Relaxed structures: In0.125Ga0.875As0.625Sb0.375/GaAs0.5625Sb0.4375 on GaAs0.5625Sb0.4375(110)

Each layer is strained to the substrate's lattice, and an alloy is one quasirandom cell.

Bulk In0.125Ga0.875As0.625Sb0.375, strained in its (110) plane (10 As, 14 Ga, 2 In and 6 Sb atoms), relaxed in r2SCAN+rVV10:
32
Lattice="8.2746 0 0 0 11.702 0 0 0 8.3351" pbc="T T T"
Ga 0.098 0.083 1.023
Ga 4.038 0.083 1.024
As 1.98 4.247 1.013
As 6.301 4.244 1.006
Ga 0.009 5.714 0.956
In 4.14 5.714 0.96
As 2.052 10.324 0.996
Sb 6.222 10.307 1.013
Ga 6.234 2.832 3.021
Ga 2.026 8.946 3.003
As 0.026 1.466 3.092
As 4.106 1.513 3.091
Ga 2.031 2.917 3.119
Sb 0.045 7.252 3.1
Sb 4.105 7.429 3.091
Ga 6.258 8.829 3.132
Ga 0.004 0.182 5.221
Ga 4.131 0.183 5.22
As 1.977 4.244 5.241
Sb 6.279 4.269 5.231
Sb 2.054 10.309 5.233
Ga 0.108 5.817 5.31
In 4.019 5.84 5.308
Sb 6.22 10.312 5.25
As 0.026 1.466 7.321
As 4.105 1.51 7.323
Ga 2.034 2.878 7.299
As 0.04 7.248 7.334
As 4.111 7.433 7.346
Ga 6.249 8.67 7.303
Ga 6.232 2.789 7.385
Ga 2.037 8.777 7.395

A superlattice of the two layers (38 As, 60 Ga, 4 In and 26 Sb atoms), relaxed in r2SCAN:
128
Lattice="8.2746 0 0 0 11.702 0 0 0 33.2363" pbc="T T T"
In 4.136 5.671 1.03
Ga 0.099 0.08 1.138
Ga 4.042 0.154 1.062
As 1.992 4.201 1.067
As 6.283 4.204 1.075
Ga 0.007 5.635 1.054
Sb 6.2 10.347 1.056
As 2.078 10.373 1.063
Ga 2.03 8.941 3.036
Ga 6.232 2.808 3.089
Sb 0.046 7.246 3.144
Sb 4.105 7.427 3.126
As 0.023 1.453 3.192
As 4.106 1.511 3.162
Ga 2.032 2.891 3.181
Ga 6.255 8.825 3.152
Ga 0.005 0.162 5.303
Ga 4.13 0.16 5.272
As 1.975 4.247 5.285
Sb 6.284 4.275 5.276
Sb 2.053 10.289 5.28
Sb 6.221 10.29 5.289
Ga 0.11 5.825 5.366
In 4.018 5.839 5.354
Ga 2.036 2.878 7.344
Ga 6.246 8.656 7.345
As 0.026 1.465 7.384
As 4.106 1.504 7.363
Ga 6.23 2.792 7.426
As 0.041 7.243 7.391
As 4.112 7.413 7.411
Ga 2.043 8.763 7.444
Ga 0.009 5.709 9.346
Ga 0.098 0.069 9.41
Ga 4.039 0.076 9.398
As 1.981 4.243 9.395
As 6.301 4.24 9.388
In 4.141 5.714 9.384
As 2.056 10.314 9.375
Sb 6.22 10.295 9.385
Ga 6.241 2.815 11.39
Ga 2.026 8.945 11.388
As 0.029 1.444 11.48
As 4.109 1.504 11.46
Ga 2.031 2.9 11.49
Sb 0.045 7.25 11.486
Sb 4.103 7.423 11.531
Ga 6.257 8.828 11.511
Ga 0.005 0.189 13.628
Ga 4.132 0.189 13.592
As 1.978 4.227 13.606
Sb 6.285 4.251 13.591
Sb 2.061 10.307 13.62
Sb 6.214 10.309 13.629
Ga 0.11 5.8 13.687
In 4.022 5.813 13.748
As 0.026 1.49 15.726
As 4.106 1.505 15.702
Ga 2.05 2.914 15.693
As 0.041 7.25 15.689
Ga 6.232 8.63 15.652
Ga 6.215 2.831 15.78
As 4.117 7.342 15.84
Ga 2.062 8.734 15.752
Ga 0.106 0.019 17.698
Ga 4.039 0.014 17.695
As 2.072 4.398 17.684
As 6.207 4.393 17.686
Ga 0.007 5.797 17.695
Ga 4.135 5.792 17.736
As 2.062 10.229 17.709
Sb 6.22 10.225 17.71
As 0.034 1.536 19.637
Ga 6.203 2.867 19.617
As 4.111 1.516 19.679
Ga 2.08 2.955 19.701
As 0.033 7.258 19.694
As 4.103 7.258 19.702
Ga 6.197 8.595 19.746
Ga 2.077 8.706 19.653
Ga 0.001 0.127 21.641
Ga 0.114 5.818 21.695
Ga 4.028 5.848 21.688
Sb 6.188 10.283 21.748
Ga 4.131 0.203 21.784
As 2.09 4.355 21.752
Sb 6.19 4.365 21.769
Sb 2.083 10.285 21.765
Sb 0.016 1.506 23.876
As 4.096 1.527 23.912
Ga 2.139 3.038 23.876
Sb 0.041 7.271 23.888
Sb 4.101 7.284 23.879
Ga 6.213 8.791 23.87
Ga 6.108 2.949 23.989
Ga 2.065 8.905 23.995
Ga 0.104 0.015 26.039
Ga 4.039 0.088 25.974
As 2.085 4.366 25.98
As 6.187 4.366 25.995
Ga 0.005 5.732 26.021
Ga 4.131 5.754 26.008
As 2.085 10.28 26.014
Sb 6.196 10.267 25.998
Ga 6.198 2.86 27.932
As 4.102 7.262 27.926
Ga 2.082 8.698 27.918
As 0.029 1.54 27.961
As 4.109 1.524 27.996
Ga 2.078 2.945 28.008
As 0.032 7.253 27.974
Ga 6.19 8.589 28.005
Ga 0 0.093 29.927
Ga 4.025 5.874 29.921
As 2.089 4.379 30.042
Ga 0.113 5.844 29.997
Sb 2.075 10.262 30.047
Sb 6.193 10.258 30.032
Ga 4.13 0.172 30.077
Sb 6.187 4.393 30.067
Sb 0.019 1.478 32.147
Ga 2.128 3.002 32.137
Sb 4.096 7.35 32.074
As 4.097 1.522 32.19
Ga 6.124 2.909 32.246
Sb 0.042 7.263 32.216
Ga 6.228 8.812 32.191
Ga 2.049 8.932 32.312
